Relaxed surfaces of RbNi6In3Sb2 (P-3m1)

Miller indices refer to the conventional cell with roughly a = 5.3 Å, c = 18.4 Å. A slab's termination, or an adsorbate's site, needn't be the most stable one. Unless it was free, the lattice is the bulk crystal's, which may come from another functional.

A (0001) slab (6 In, 12 Ni, 2 Rb and 4 Sb atoms), relaxed in r2SCAN+rVV10 with the first 10 atoms held:
24
Lattice="5.3052 0 0 -2.6526 4.5945 0 0 0 32.2912" pbc="T T F"
Ni -1.256 2.338 14.027
Ni 1.256 2.338 14.027
Ni 0 4.514 14.027
In 0 0 14.099
In 2.653 1.531 16.079
In 0 3.063 16.212
In 0 0 18.192
Ni 2.653 0.081 18.265
Ni 1.396 2.257 18.265
Ni 3.909 2.257 18.265
Rb 2.653 1.531 7.771
Sb 0 3.063 9.843
Sb 0 0 9.899
Ni 0 1.564 11.894
Ni -1.298 3.812 11.894
Ni 1.298 3.812 11.894
In 2.653 1.531 11.972
In 0 3.063 20.319
Ni 1.355 0.782 20.397
Ni 3.95 0.782 20.397
Ni 2.653 3.03 20.397
Sb 0 0 22.392
Sb 2.653 1.531 22.448
Rb 0 3.063 24.52

A (01-12) slab (18 In, 36 Ni, 6 Rb and 12 Sb atoms), relaxed in r2SCAN+rVV10 with the first 26 atoms held:
72
Lattice="5.3052 0 0 0 20.5545 0 0 0 28.3808" pbc="T T F"
Sb 2.653 9.057 12.06
Sb 2.653 15.606 12.211
Ni 2.653 18.103 12.642
In 0 18.199 12.627
In 2.653 0.223 13.05
Ni 0 0.195 13.155
Ni 1.396 4.994 13.279
Ni 3.909 4.994 13.279
Sb 0 9.702 13.449
In 0 2.798 13.476
Ni 1.352 7.566 13.644
Ni 3.953 7.566 13.644
Rb 2.653 12.124 13.951
Rb 0 14.593 14.429
Ni 1.3 19.15 14.737
Ni 4.005 19.15 14.737
In 2.653 3.364 14.905
Sb 2.653 17.014 14.931
Ni 1.256 1.167 15.102
Ni 4.049 1.167 15.102
Ni 2.653 5.967 15.226
In 0 5.939 15.33
Ni 0 8.614 15.739
In 2.653 8.518 15.753
Sb 0 11.111 16.17
Sb 0 17.659 16.321
Sb 0 4.365 7.873
In 2.653 16.397 8.342
Ni 0 16.309 8.641
In 0 18.812 9.017
Sb 2.653 7.343 9.129
Rb 2.653 12.968 9.072
In 2.653 0.703 9.231
Ni 1.413 2.955 9.343
Ni 3.892 2.955 9.343
Ni 2.653 18.718 9.352
Rb 0 9.556 9.524
Ni 1.314 5.42 9.71
Ni 3.991 5.42 9.71
Sb 0 14.861 10.59
Ni 1.341 17.072 10.681
Ni 3.964 17.072 10.681
In 0 1.331 10.751
Ni 1.37 19.721 11.07
Ni 3.935 19.721 11.07
Ni 0 3.916 11.203
In 2.653 3.845 11.379
In 0 6.521 11.642
Ni 2.653 6.594 11.638
Ni 0 20.122 16.743
In 2.653 20.196 16.739
In 0 2.317 17.002
Ni 2.653 2.245 17.178
Ni 1.283 6.995 17.311
Ni 4.022 6.995 17.311
In 2.653 4.831 17.63
Ni 1.312 9.644 17.7
Ni 3.994 9.644 17.7
Sb 2.653 11.855 17.791
Ni 1.338 0.742 18.67
Ni 3.967 0.742 18.67
Rb 2.653 17.16 18.857
Ni 1.239 3.207 19.038
Ni 4.066 3.207 19.038
Ni 0 7.998 19.029
In 0 5.459 19.15
Rb 0 13.749 19.308
Sb 0 19.373 19.251
In 2.653 7.905 19.364
Ni 2.653 10.408 19.74
In 0 10.319 20.039
Sb 2.653 1.797 20.508

A (11-20) slab (30 In, 60 Ni, 10 Rb and 20 Sb atoms), relaxed in r2SCAN+rVV10 with the first 32 atoms held:
120
Lattice="9.1889 0 0 0 18.3862 0 0 0 29.1631" pbc="T T F"
Ni 6.851 2.119 13.211
Ni 2.338 16.267 13.211
Ni 0.781 4.257 13.307
Ni 5.375 4.257 13.255
Ni 3.814 14.13 13.255
Ni 8.408 14.13 13.307
Ni 2.257 2.119 13.351
Ni 6.932 16.267 13.351
In 7.657 0.066 14.608
In 4.594 2.047 14.608
Ni 0.081 2.119 14.608
In 7.657 4.165 14.608
Ni 3.033 4.257 14.608
Sb 1.531 6.298 14.608
Sb 4.594 6.254 14.608
Rb 7.657 8.196 14.608
Rb 1.531 10.191 14.608
Sb 4.594 12.132 14.608
Sb 7.657 12.088 14.608
Ni 6.156 14.13 14.608
In 1.531 14.222 14.608
In 4.594 16.34 14.608
Ni 9.108 16.267 14.608
In 1.531 18.32 14.608
Ni 2.257 2.119 15.864
Ni 0.781 4.257 15.908
Ni 8.408 14.13 15.908
Ni 6.932 16.267 15.864
Ni 6.851 2.119 16.004
Ni 5.375 4.257 15.96
Ni 3.814 14.13 15.96
Ni 2.338 16.267 16.004
Rb 1.609 12.292 6.394
Ni 0.734 3.808 8.23
Ni 8.405 14.435 8.222
Ni 3.912 14.399 8.258
Ni 2.252 2.101 8.45
Rb 7.734 7.956 8.424
Ni 6.862 16.126 8.42
Sb 4.988 5.622 8.762
Sb 1.578 5.966 8.808
Sb 4.54 12.177 8.917
Sb 7.759 12.213 8.889
In 7.528 0.078 9.186
In 7.565 3.978 9.159
In 1.567 14.458 9.173
In 1.507 18.242 9.258
In 4.629 1.921 9.362
Ni 3.104 4.146 9.395
Ni 6.141 14.056 9.406
In 4.567 16.553 9.401
Ni 0.022 1.98 9.53
Ni 9.026 16.35 9.496
Ni 0.803 4.224 10.617
Ni 8.408 14.129 10.645
Ni 6.869 2.043 10.733
Ni 2.256 2.104 10.745
Ni 5.402 4.075 10.732
Ni 3.828 14.242 10.69
Ni 6.882 16.247 10.732
Ni 2.323 16.317 10.755
Rb 2.928 8.383 10.985
Rb 6.275 10.239 11.619
Sb 6.03 6.283 11.666
Sb 3.151 12.118 11.749
Sb 0 6.241 11.773
Sb 0.076 12.15 11.814
Ni 1.592 14.147 11.938
In 3.077 0.045 12.011
In 9.166 2.04 12.042
Ni 4.634 2.107 12.019
In 3.066 4.242 11.988
Ni 7.615 4.277 11.954
In 6.129 14.136 11.996
In 0.004 16.338 12.022
Ni 4.536 16.251 12.009
In 6.11 18.328 12.016
In 3.076 0.051 17.212
In 9.179 2.039 17.182
Ni 4.64 2.11 17.2
In 3.079 4.234 17.227
Ni 7.629 4.273 17.238
Ni 1.552 14.097 17.225
In 6.132 14.109 17.215
In 0.002 16.331 17.232
Ni 4.559 16.273 17.198
In 6.112 18.33 17.196
Sb -0.001 6.249 17.433
Sb 9.142 12.137 17.41
Sb 3.087 12.082 17.546
Sb 6.098 6.292 17.554
Rb 3.049 8.137 17.827
Ni 3.794 14.286 18.42
Ni 2.276 2.111 18.483
Ni 6.864 2.051 18.456
Ni 5.41 4.101 18.472
Ni 2.335 16.33 18.454
Ni 6.883 16.264 18.489
Ni 0.829 4.245 18.557
Ni 8.359 14.143 18.595
Rb 6.256 10.528 18.784
Ni 0.078 1.996 19.695
Ni 3.124 4.237 19.838
Ni 5.942 14.222 19.759
Ni 9.057 16.266 19.798
In 4.637 1.975 19.86
In 1.602 14.41 19.943
In 4.516 16.46 19.875
In 7.599 0.093 19.973
In 7.608 3.963 19.978
In 1.54 18.225 20.005
Sb 1.547 6.056 20.391
Sb 5.086 5.668 20.45
Sb 4.014 12.834 20.514
Ni 2.272 2.141 20.773
Ni 6.851 16.238 20.814
Rb 0.973 10.913 20.868
Ni 0.772 3.864 20.951
Sb 8.048 14.116 21.148
Rb 7.968 5.573 23.089

A (10-10) slab (18 In, 36 Ni, 6 Rb and 12 Sb atoms), relaxed in r2SCAN+rVV10 with the first 30 atoms held:
72
Lattice="5.3052 0 0 0 18.3862 0 0 0 29.6834" pbc="T T F"
In 2.653 2.047 12.544
Ni 0 2.119 12.464
Sb 2.653 6.254 12.544
Sb 2.653 12.132 12.544
In 2.653 16.34 12.544
Ni 0 16.267 12.625
Ni 1.3 14.13 13.325
Ni 4.005 14.13 13.325
In 0 0.066 14.076
In 0 4.165 14.076
Ni 2.653 4.257 14.106
Rb 0 8.196 14.076
Sb 0 12.088 14.076
Ni 1.256 16.267 14.801
Ni 4.049 16.267 14.801
Ni 1.396 2.119 14.882
Ni 3.909 2.119 14.882
Sb 2.653 6.298 15.607
Rb 2.653 10.191 15.607
Ni 0 14.13 15.577
In 2.653 14.222 15.607
In 2.653 18.32 15.607
Ni 1.352 4.257 16.358
Ni 3.953 4.257 16.358
In 0 2.047 17.139
Ni 2.653 2.119 17.058
Sb 0 6.254 17.139
Sb 0 12.132 17.139
In 0 16.34 17.139
Ni 2.653 16.267 17.22
Sb 0 12.594 7.471
In 0 16.343 8.006
Rb 2.653 7.428 8.302
Ni 2.653 16.168 8.321
Ni 1.338 14.219 8.823
Ni 3.967 14.219 8.823
Sb 2.653 12.143 9.091
In 2.653 3.947 9.342
In 2.653 0.086 9.393
Ni 0 3.965 9.668
Ni 1.354 16.251 10.327
Ni 3.951 16.251 10.327
Ni 1.279 2.061 10.389
Ni 4.026 2.061 10.389
Sb 0 6.191 10.676
Rb 0 10.236 10.657
In 0 14.132 11.049
Ni 2.653 14.068 11.002
In 0 18.323 11.009
Ni 1.313 4.279 11.79
Ni 3.992 4.279 11.79
Ni 1.339 14.107 17.893
Ni 3.966 14.107 17.893
In 2.653 4.254 18.635
In 2.653 0.064 18.675
Ni 0 4.319 18.682
Rb 2.653 8.15 19.026
Sb 2.653 12.195 19.008
Ni 1.374 16.325 19.294
Ni 3.931 16.325 19.294
Ni 1.299 2.135 19.356
Ni 4.006 2.135 19.356
Ni 2.653 14.421 20.016
In 0 14.439 20.341
In 0 18.3 20.29
Sb 0 6.243 20.592
Ni 1.315 4.167 20.86
Ni 3.99 4.167 20.86
Ni 0 2.218 21.363
Rb 0 10.958 21.382
In 2.653 2.043 21.677
Sb 2.653 5.792 22.213

A (11-20) slab (30 In, 60 Ni, 10 Rb and 20 Sb atoms), relaxed in r2SCAN+rVV10 with the first 32 atoms held:
120
Lattice="9.1889 0 0 0 18.3862 0 0 0 29.111" pbc="T T F"
Ni 2.257 2.119 13.159
Ni 0.781 4.257 13.203
Ni 8.408 14.13 13.203
Ni 6.932 16.267 13.159
Ni 6.851 2.119 13.299
Ni 5.375 4.257 13.255
Ni 3.814 14.13 13.255
Ni 2.338 16.267 13.299
In 3.063 0.066 14.555
In 0 2.047 14.555
Ni 4.675 2.119 14.555
In 3.063 4.165 14.555
Ni 7.627 4.257 14.555
Sb 0 6.254 14.555
Sb 6.126 6.298 14.555
Rb 3.063 8.196 14.555
Rb 6.126 10.191 14.555
Sb 0 12.132 14.555
Sb 3.063 12.088 14.555
Ni 1.562 14.13 14.555
In 6.126 14.222 14.555
In 0 16.34 14.555
Ni 4.514 16.267 14.555
In 6.126 18.32 14.555
Ni 6.851 2.119 15.812
Ni 2.338 16.267 15.812
Ni 0.781 4.257 15.908
Ni 5.375 4.257 15.856
Ni 3.814 14.13 15.856
Ni 8.408 14.13 15.908
Ni 2.257 2.119 15.952
Ni 6.932 16.267 15.952
Rb 3.051 7.73 8.085
Rb 6.138 10.656 8.085
Ni 5.34 3.934 8.214
Ni 3.849 14.453 8.214
Ni 6.841 2.18 8.386
Ni 2.348 16.206 8.386
Sb 0.353 5.648 8.722
Sb 8.836 12.738 8.722
Sb 6.196 6.098 8.846
Sb 2.993 12.289 8.846
In 2.961 3.979 9.099
In 6.227 14.407 9.099
In 3.021 0.104 9.178
In 6.168 18.282 9.178
In 0.024 1.958 9.303
In 9.165 16.428 9.303
Ni 7.667 4.202 9.361
Ni 1.522 14.184 9.361
Ni 4.652 2.036 9.466
Ni 4.537 16.35 9.466
Ni 5.394 4.254 10.592
Ni 3.795 14.132 10.592
Ni 2.271 2.057 10.677
Ni 6.858 2.113 10.687
Ni 0.803 4.092 10.678
Ni 8.386 14.294 10.678
Ni 2.331 16.274 10.687
Ni 6.918 16.33 10.677
Rb 7.575 8.146 11.429
Rb 1.614 10.24 11.429
Sb 1.467 6.287 11.607
Sb 7.722 12.1 11.607
Sb 4.552 6.257 11.735
Sb 4.637 12.129 11.735
In 7.662 4.233 11.947
Ni 3.019 4.263 11.907
Ni 6.17 14.123 11.907
In 1.527 14.154 11.947
In 7.672 0.047 11.956
In 4.575 2.043 11.981
Ni 0.042 2.111 11.962
In 4.614 16.343 11.981
Ni 9.147 16.275 11.962
In 1.517 18.339 11.956
In 4.575 2.043 17.13
Ni 0.042 2.111 17.149
In 4.614 16.343 17.13
Ni 9.147 16.275 17.149
In 7.672 0.047 17.155
In 7.662 4.233 17.164
Ni 3.019 4.263 17.204
Ni 6.17 14.123 17.204
In 1.527 14.154 17.164
In 1.517 18.339 17.155
Sb 4.552 6.257 17.376
Sb 4.637 12.129 17.376
Sb 1.467 6.287 17.504
Sb 7.722 12.1 17.504
Rb 7.575 8.146 17.682
Rb 1.614 10.24 17.682
Ni 2.271 2.057 18.434
Ni 6.858 2.113 18.424
Ni 0.803 4.092 18.432
Ni 8.386 14.294 18.432
Ni 2.331 16.274 18.424
Ni 6.918 16.33 18.434
Ni 5.394 4.254 18.519
Ni 3.795 14.132 18.519
Ni 4.652 2.036 19.645
Ni 4.537 16.35 19.645
Ni 7.667 4.202 19.75
Ni 1.522 14.184 19.75
In 0.024 1.958 19.808
In 9.165 16.428 19.808
In 3.021 0.104 19.933
In 6.168 18.282 19.933
In 2.961 3.979 20.012
In 6.227 14.407 20.012
Sb 6.196 6.098 20.265
Sb 2.993 12.289 20.265
Sb 0.353 5.648 20.389
Sb 8.836 12.738 20.389
Ni 6.841 2.18 20.725
Ni 2.348 16.206 20.725
Ni 5.34 3.934 20.897
Ni 3.849 14.453 20.897
Rb 3.051 7.73 21.026
Rb 6.138 10.656 21.026

A (10-11) slab (18 In, 36 Ni, 6 Rb and 12 Sb atoms), relaxed in r2SCAN+rVV10:
72
Lattice="5.3052 0 0 2.6526 18.9515 0 0 0 29.1901" pbc="T T F"
Sb 5.305 4.442 7.047
Rb 5.305 10.017 7.928
In 2.653 0.782 8.484
Ni 1.278 2.981 8.53
Ni 4.027 2.981 8.53
Ni 5.305 0.965 8.784
Sb 2.653 4.988 8.82
In 2.653 17.492 9.381
In 5.305 13.213 9.661
Ni 2.653 13.29 9.862
Ni 3.919 15.351 9.933
Ni 6.691 15.351 9.933
Sb 2.653 10.892 10.37
Ni 2.653 2.679 10.641
Rb 5.305 6.487 10.613
In 5.305 2.751 10.737
Ni 1.365 0.493 10.819
Ni 3.94 0.493 10.819
In 5.305 17.213 10.986
Sb 5.305 10.29 11.947
Ni 5.305 14.7 11.942
Ni 4.008 12.444 11.952
Ni 6.602 12.444 11.952
In 2.653 14.801 12.051
Sb 2.653 4.401 12.415
Ni 1.373 2.236 12.868
Ni 3.933 2.236 12.868
Ni 5.305 18.921 12.935
In 2.653 18.863 12.954
Rb 2.653 8.081 13.103
In 5.305 16.445 13.917
Ni 4.077 14.066 14.03
Ni 6.533 14.066 14.03
Sb 5.305 3.984 14.076
Ni 5.305 11.725 14.085
In 2.653 11.86 14.133
In 2.653 1.522 15.057
Ni 5.305 1.657 15.106
Sb 5.305 9.398 15.114
Ni 3.881 18.268 15.16
Ni 6.73 18.268 15.16
In 2.653 15.889 15.273
Rb 2.653 5.301 16.087
In 5.305 13.47 16.236
Ni 3.933 11.146 16.322
Ni 6.678 11.146 16.322
Ni 2.653 13.413 16.255
Sb 2.653 8.982 16.775
In 5.305 17.533 17.14
Ni 1.297 0.938 17.238
Ni 4.008 0.938 17.238
Sb 5.305 3.093 17.243
Ni 2.653 17.634 17.248
In 2.653 15.121 18.205
Ni 3.94 12.889 18.372
Ni 6.67 12.889 18.372
In 5.305 10.632 18.453
Ni 2.653 10.704 18.549
Rb 5.305 6.895 18.577
Sb 2.653 2.49 18.82
Ni 2.653 0.093 19.328
Ni 4.039 16.982 19.257
Ni 6.572 16.982 19.257
In 5.305 0.17 19.529
In 5.305 14.842 19.809
Sb 2.653 8.394 20.371
Ni 5.305 12.417 20.406
Ni 4.027 10.401 20.66
Ni 6.583 10.401 20.66
In 2.653 12.6 20.706
Rb 5.305 3.365 21.262
Sb 5.305 8.94 22.143

A (10-11) slab (30 In, 60 Ni, 10 Rb and 20 Sb atoms), relaxed in r2SCAN+rVV10:
120
Lattice="5.3052 0 0 2.6526 18.9515 0 0 0 38.1049" pbc="T T F"
Sb 5.305 4.3 6.888
Rb 5.305 10.22 7.857
Ni 1.276 2.872 8.399
Ni 4.029 2.872 8.399
In 2.653 0.667 8.456
Ni 5.305 0.867 8.742
Sb 2.653 4.881 8.655
In 2.653 17.42 9.4
In 5.305 13.188 9.766
Ni 2.653 13.267 9.93
Ni 3.918 15.311 10.013
Ni 6.692 15.311 10.013
Rb 5.305 6.509 10.377
Sb 2.653 10.882 10.445
Ni 2.653 2.601 10.514
In 5.305 2.702 10.619
Ni 1.357 0.436 10.801
Ni 3.949 0.436 10.801
In 5.305 17.175 11.037
Sb 5.305 10.338 12.032
Ni 3.989 12.468 12.047
Ni 6.622 12.468 12.047
Ni 5.305 14.696 12.043
In 2.653 14.826 12.141
Sb 2.653 4.39 12.201
Ni 1.384 2.22 12.756
Ni 3.921 2.22 12.756
Ni 5.305 18.903 12.939
Rb 2.653 8.119 13.042
In 2.653 18.821 12.962
Sb 5.305 4.002 13.876
In 5.305 16.47 14.002
Ni 4.067 14.129 14.143
Ni 6.543 14.129 14.143
Ni 5.305 11.848 14.173
In 2.653 11.938 14.268
In 2.653 1.548 14.974
Ni 5.305 1.649 14.967
Sb 5.305 9.554 15.163
Ni 3.899 18.293 15.229
Ni 6.711 18.293 15.229
In 2.653 15.954 15.397
Rb 2.653 5.414 15.734
Ni 2.653 13.519 16.392
In 5.305 13.584 16.359
Ni 3.958 11.265 16.478
Ni 6.653 11.265 16.478
Sb 2.653 9.108 16.661
Sb 5.305 3.229 16.909
Ni 1.285 1.054 17.178
Ni 4.021 1.054 17.178
Ni 2.653 17.729 17.329
In 5.305 17.675 17.369
Rb 5.305 6.927 17.737
Sb 2.653 2.782 18.419
In 2.653 15.307 18.353
Ni 3.901 12.982 18.487
Ni 6.709 12.982 18.487
Ni 2.653 10.694 18.653
In 5.305 10.79 18.709
In 5.305 0.364 19.396
Ni 2.653 0.46 19.452
Ni 4.056 17.125 19.618
Ni 6.554 17.125 19.618
Sb 2.653 8.373 19.686
In 5.305 14.8 19.751
Rb 5.305 4.228 20.368
In 2.653 12.432 20.736
Ni 5.305 12.377 20.776
Ni 4.021 10.1 20.927
Ni 6.59 10.1 20.927
Sb 5.305 7.926 21.196
Sb 2.653 2.046 21.444
Ni 4 18.841 21.627
Ni 6.611 18.841 21.627
In 2.653 16.522 21.746
Ni 5.305 16.587 21.713
Rb 2.653 5.74 22.371
In 5.305 14.152 22.708
Sb 5.305 1.6 22.942
Ni 4.059 11.813 22.876
Ni 6.552 11.813 22.876
Ni 5.305 9.505 23.138
In 2.653 9.606 23.131
In 5.305 18.168 23.837
Ni 2.653 18.258 23.932
Ni 3.891 15.977 23.962
Ni 6.72 15.977 23.962
In 2.653 13.636 24.103
Sb 5.305 7.153 24.229
Rb 2.653 3.035 25.063
In 5.305 11.286 25.143
Ni 2.653 11.204 25.166
Ni 1.384 8.935 25.348
Ni 3.921 8.935 25.348
Sb 2.653 6.764 25.904
In 5.305 15.28 25.964
Sb 5.305 0.816 26.073
Ni 2.653 15.41 26.062
Ni 3.969 17.638 26.058
Ni 6.641 17.638 26.058
In 2.653 12.931 27.068
Ni 3.949 10.718 27.303
Ni 6.662 10.718 27.303
In 5.305 8.453 27.486
Ni 2.653 8.553 27.591
Sb 2.653 0.272 27.66
Rb 5.305 4.646 27.728
Ni 4.04 14.795 28.092
Ni 6.571 14.795 28.092
Ni 5.305 16.839 28.175
In 2.653 16.918 28.339
In 5.305 12.686 28.705
Ni 5.305 10.288 29.363
Sb 2.653 6.274 29.45
In 2.653 10.487 29.649
Ni 1.276 8.283 29.706
Ni 4.029 8.283 29.706
Rb 5.305 0.934 30.248
Sb 5.305 6.855 31.217

A (10-11) slab (18 In, 36 Ni, 6 Rb and 12 Sb atoms), relaxed in r2SCAN+rVV10 with the first 28 atoms held:
72
Lattice="5.3052 0 0 2.6526 18.9515 0 0 0 29.2865" pbc="T T F"
Ni 1.396 0.375 12.248
Ni 3.909 0.375 12.248
Sb 2.653 10.656 12.407
In 5.305 17.031 12.422
Rb 5.305 6.466 12.939
In 2.653 14.738 13.427
Ni 5.305 14.649 13.488
Ni 4.005 12.405 13.649
Ni 6.605 12.405 13.649
Sb 5.305 10.242 13.883
Sb 2.653 4.254 13.965
Ni 1.352 2.091 14.198
Ni 3.953 2.091 14.198
In 2.653 18.709 14.42
Ni 5.305 18.799 14.359
Rb 2.653 8.03 14.908
Sb 5.305 3.84 15.44
In 5.305 16.417 15.425
Ni 4.049 14.121 15.599
Ni 6.562 14.121 15.599
Ni 5.305 11.859 15.834
In 2.653 11.941 15.886
In 2.653 1.441 16.419
Ni 5.305 1.523 16.471
Ni 3.909 18.213 16.705
Ni 6.701 18.213 16.705
Sb 5.305 9.543 16.865
In 2.653 15.917 16.879
Rb 2.653 2.904 6.914
Sb 5.305 12.363 7.637
Sb 5.305 4.833 8.725
In 5.305 15.881 9.02
Sb 2.653 11.512 9.141
Ni 2.653 15.583 9.238
Rb 5.305 8.801 9.264
Ni 3.964 13.603 9.319
Ni 6.646 13.603 9.319
Ni 1.277 3.066 9.931
Ni 4.028 3.066 9.931
In 2.653 0.799 9.953
Ni 5.305 0.993 10.186
Sb 2.653 5.013 10.557
In 2.653 17.511 10.855
Ni 3.946 15.197 11.25
Ni 6.664 15.197 11.25
Ni 2.653 12.916 11.404
In 5.305 12.947 11.441
Ni 2.653 2.645 12.047
In 5.305 2.666 12.112
Rb 2.653 5.369 17.645
In 5.305 13.621 17.821
Ni 2.653 13.537 17.893
Ni 3.959 11.267 18.067
Ni 6.651 11.267 18.067
Ni 1.308 0.975 18.65
Ni 3.997 0.975 18.65
Sb 5.305 3.095 18.564
Sb 2.653 9.13 18.685
In 5.305 17.547 18.721
Ni 2.653 17.689 18.809
Ni 3.952 13.06 19.929
Ni 6.659 13.06 19.929
In 2.653 15.245 19.883
Sb 2.653 2.571 20.201
Ni 2.653 11.05 20.198
In 5.305 10.964 20.496
Rb 5.305 7.311 20.665
Ni 2.653 0.21 20.773
Ni 4.038 17.122 20.875
Ni 6.572 17.122 20.875
In 5.305 0.354 20.991
In 5.305 14.896 21.219

A (11-21) slab (30 In, 60 Ni, 10 Rb and 20 Sb atoms), relaxed in r2SCAN+rVV10 with the first 50 atoms held:
120
Lattice="9.1889 0 0 4.5945 18.5766 0 0 0 30.1912" pbc="T T F"
In 10.72 17.753 12.461
In 7.657 17.885 12.48
Ni 4.675 1.34 12.773
In 9.189 1.268 12.762
In 3.063 3.364 13.065
Ni 7.627 3.455 13.078
Ni 8.408 13.42 13.149
Ni 3.814 13.413 13.201
Sb 9.189 5.432 13.363
Sb 6.126 5.476 13.37
Ni 6.932 15.542 13.411
Ni 11.526 15.522 13.549
Rb 3.063 7.354 13.64
Rb 6.126 9.329 13.925
Ni 6.851 1.16 14.016
Ni 2.257 1.14 14.155
Sb 3.063 11.207 14.196
Sb 9.189 11.25 14.203
Ni 5.375 3.27 14.365
Ni 9.97 3.262 14.416
Ni 10.751 13.227 14.488
In 6.126 13.318 14.501
Ni 4.514 15.343 14.793
In 9.189 15.415 14.803
In 6.126 17.375 15.086
In 12.252 17.506 15.105
In 4.594 0.889 15.388
Ni 9.27 0.961 15.398
In 7.657 2.986 15.69
Ni 3.033 3.077 15.703
Ni 3.814 13.042 15.775
Ni 8.408 13.034 15.826
Sb 1.531 5.097 15.995
Sb 4.594 5.054 15.989
Ni 11.526 15.164 16.037
Ni 6.932 15.144 16.175
Rb 7.657 6.975 16.266
Ni 2.257 0.782 16.642
Rb 10.72 8.95 16.551
Ni 6.851 0.762 16.78
Sb 7.657 10.828 16.822
Sb 4.594 10.872 16.828
Ni 0.781 2.891 16.99
Ni 5.375 2.884 17.042
Ni 6.156 12.848 17.113
In 10.72 12.94 17.126
In 4.594 15.036 17.429
Ni 9.108 14.964 17.418
In 10.72 16.996 17.712
In 7.657 17.127 17.731
Rb 5.843 12.756 5.983
Ni 3.849 14.592 8.219
Sb 12.238 12.369 8.481
Sb 8.715 12.701 8.491
Ni 11.497 16.22 8.667
In 6.186 14.31 9.181
Ni 2.249 1.97 9.255
Ni 10.655 14.045 9.32
Ni 9.977 3.782 9.434
In 9.132 16.267 9.607
In 6.158 18.154 9.717
In 12.197 18.374 9.747
Ni 4.513 16.217 9.773
In 4.642 1.66 10.144
Rb 7.586 7.674 10.095
Ni 9.247 1.68 10.282
In 7.583 3.692 10.324
Sb 4.869 5.492 10.352
Ni 3.087 3.81 10.54
Sb 1.658 5.812 10.481
Rb 10.908 9.799 10.519
Ni 3.777 13.824 10.555
Ni 8.368 13.968 10.679
Ni 11.51 15.897 10.94
Ni 6.897 15.995 10.962
Sb 7.743 11.651 11.269
Sb 4.625 11.69 11.411
Ni 2.26 1.516 11.499
Ni 6.865 1.496 11.536
Ni 9.973 3.692 11.806
Ni 5.43 3.567 11.864
Ni 6.172 13.611 11.867
In 10.709 13.624 11.894
Ni 9.133 15.729 12.223
In 4.604 15.792 12.259
In 9.179 0.512 17.933
Ni 4.65 0.575 17.968
In 3.075 2.68 18.297
Ni 7.611 2.693 18.324
Ni 8.353 12.737 18.327
Ni 3.81 12.611 18.385
Ni 6.918 14.807 18.655
Ni 11.523 14.788 18.693
Sb 9.159 4.614 18.78
Sb 6.041 4.653 18.923
Ni 6.886 0.309 19.23
Ni 2.273 0.407 19.251
Ni 5.416 2.335 19.512
Ni 0.818 2.48 19.636
Rb 2.875 6.505 19.673
Sb 2.936 10.492 19.71
Ni 10.696 12.494 19.651
Sb 8.915 10.812 19.839
In 6.201 12.611 19.867
Ni 4.537 14.624 19.909
In 9.141 14.644 20.047
Rb 6.198 8.63 20.096
Ni 0.082 0.087 20.418
In 6.18 16.506 20.444
In 12.22 16.727 20.474
In 4.651 0.037 20.584
Ni 3.806 12.522 20.757
Ni 3.128 2.259 20.871
Ni 11.534 14.334 20.936
In 7.598 1.993 21.01
Ni 2.287 0.083 21.524
Sb 5.068 3.602 21.7
Sb 1.545 3.935 21.71
Ni 0.745 1.712 21.973
Rb 7.94 3.548 24.208

A (10-11) slab (18 In, 36 Ni, 6 Rb and 12 Sb atoms), relaxed in r2SCAN+rVV10 with the first 40 atoms held:
72
Lattice="5.3052 0 0 2.6526 18.9515 0 0 0 32.3046" pbc="T T F"
Sb 2.653 10.656 12.407
In 5.305 17.031 12.422
Rb 5.305 6.466 12.939
In 2.653 14.738 13.427
Ni 5.305 14.649 13.488
Ni 4.005 12.405 13.649
Ni 6.605 12.405 13.649
Sb 5.305 10.242 13.883
Sb 2.653 4.254 13.965
Ni 1.352 2.091 14.198
Ni 3.953 2.091 14.198
In 2.653 18.709 14.42
Ni 5.305 18.799 14.359
Rb 2.653 8.03 14.908
Sb 5.305 3.84 15.44
In 5.305 16.417 15.425
Ni 4.049 14.121 15.599
Ni 6.562 14.121 15.599
Ni 5.305 11.859 15.834
In 2.653 11.941 15.886
In 2.653 1.441 16.419
Ni 5.305 1.523 16.471
Ni 3.909 18.213 16.705
Ni 6.701 18.213 16.705
Sb 5.305 9.543 16.865
In 2.653 15.917 16.879
Rb 2.653 5.352 17.396
Ni 2.653 13.535 17.946
In 5.305 13.624 17.885
Ni 3.953 11.291 18.107
Ni 6.658 11.291 18.107
Sb 2.653 9.129 18.34
Sb 5.305 3.14 18.422
Ni 1.3 0.977 18.655
Ni 4.005 0.977 18.655
Ni 2.653 17.685 18.816
In 5.305 17.596 18.877
Rb 5.305 6.916 19.366
Sb 2.653 2.726 19.897
In 2.653 15.303 19.883
Sb 5.305 12.696 7.49
Sb 2.653 11.725 8.929
In 5.305 16.012 9.055
Ni 3.974 13.747 9.312
Ni 6.636 13.747 9.312
Ni 2.653 15.736 9.282
Rb 5.305 9.589 9.76
In 2.653 17.658 10.905
Ni 3.932 15.241 11.262
Ni 6.679 15.241 11.262
Ni 2.653 12.909 11.356
In 5.305 13.006 11.432
In 5.305 2.501 11.822
Ni 2.653 2.452 12.172
Ni 1.385 0.365 12.334
Ni 3.92 0.365 12.334
Ni 3.92 13.018 19.971
Ni 6.69 13.018 19.971
Ni 2.653 10.931 20.133
In 5.305 10.882 20.483
In 5.305 0.376 20.872
Ni 2.653 0.473 20.949
Ni 4.026 17.093 21.042
Ni 6.584 17.093 21.042
In 5.305 14.676 21.399
Rb 5.305 3.793 22.544
Ni 5.305 16.598 23.023
Ni 3.984 18.587 22.993
Ni 6.627 18.587 22.993
In 2.653 16.322 23.249
Sb 2.653 1.657 23.376
Sb 5.305 0.686 24.815
